Relaxed structures: Fr2AgF6

One point defect at a time was put into Fr2AgF6: Ag vacancy; Fr vacancy; Cu interstitial. The perfect cell has 36 atoms. Its lattice was held, and the atoms relaxed.

Fr2AgF6 (Fm-3m), relaxed in r2SCAN:
{"group": "Fm-3m", "cell": {"a": 9.237}, "sites": [["Ag", "4a", 0, 0, 0], ["F", "24e", 0, 0, 0.2147], ["Fr", "8c", 0.25, 0.25, 0.25]]}

Fr2AgF6 (Fm-3m), relaxed in PBEsol:
{"group": "Fm-3m", "cell": {"a": 9.183}, "sites": [["Ag", "4a", 0, 0, 0], ["F", "24e", 0, 0, 0.2158], ["Fr", "8c", 0.25, 0.25, 0.25]]}

A neutral Ag vacancy in Fr2AgF6 (Fm-3m), 36-atom cell, relaxed in r2SCAN:
{"group": "Pm-3m", "cell": {"a": 9.237}, "sites": [["Ag", "3c", 0, 0.5, 0.5], ["F", "6e", 0, 0, 0.2864], ["F", "6f", 0.2056, 0.5, 0.5], ["F", "12h", 0, 0.2926, 0.5], ["Fr", "8g", 0.2241, 0.2241, 0.2241]]}

A neutral Ag vacancy in Fr2AgF6 (Fm-3m), 36-atom cell, relaxed in PBEsol:
{"group": "Pm-3m", "cell": {"a": 9.183}, "sites": [["Ag", "3c", 0, 0.5, 0.5], ["F", "6e", 0, 0, 0.2826], ["F", "6f", 0.2068, 0.5, 0.5], ["F", "12h", 0, 0.2909, 0.5], ["Fr", "8g", 0.2224, 0.2224, 0.2224]]}

A neutral Fr vacancy in Fr2AgF6 (Fm-3m), 36-atom cell, relaxed in r2SCAN:
{"group": "P-43m", "cell": {"a": 9.237}, "sites": [["Ag", "4e", 0.2465, 0.2465, 0.2465], ["F", "12i", 0.0336, 0.2468, 0.2468], ["F", "12i", 0.2426, 0.2426, 0.4577], ["Fr", "1a", 0, 0, 0], ["Fr", "3c", 0, 0.5, 0.5], ["Fr", "3d", 0, 0, 0.5]]}

A neutral Fr vacancy in Fr2AgF6 (Fm-3m), 36-atom cell, relaxed in PBEsol:
{"group": "P-43m", "cell": {"a": 9.183}, "sites": [["Ag", "4e", 0.2459, 0.2459, 0.2459], ["F", "12i", 0.0318, 0.2463, 0.2463], ["F", "12i", 0.2417, 0.2417, 0.4583], ["Fr", "1a", 0, 0, 0], ["Fr", "3c", 0, 0.5, 0.5], ["Fr", "3d", 0, 0, 0.5]]}

A neutral Cu interstitial in Fr2AgF6 (Fm-3m), 36-atom cell, spin-polarized, relaxed in r2SCAN:
{"group": "Pm-3m", "cell": {"a": 9.237}, "sites": [["Ag", "1a", 0, 0, 0], ["Ag", "3c", 0, 0.5, 0.5], ["Cu", "1b", 0.5, 0.5, 0.5], ["F", "6e", 0, 0, 0.2146], ["F", "6f", 0.292, 0.5, 0.5], ["F", "12h", 0, 0.2916, 0.5], ["Fr", "8g", 0.2523, 0.2523, 0.2523]]}

A neutral Cu interstitial in Fr2AgF6 (Fm-3m), 36-atom cell, spin-polarized, relaxed in PBEsol:
{"group": "Pm-3m", "cell": {"a": 9.183}, "sites": [["Ag", "1a", 0, 0, 0], ["Ag", "3c", 0, 0.5, 0.5], ["Cu", "1b", 0.5, 0.5, 0.5], ["F", "6e", 0, 0, 0.217], ["F", "6f", 0.2906, 0.5, 0.5], ["F", "12h", 0, 0.2907, 0.5], ["Fr", "8g", 0.2501, 0.2501, 0.2501]]}
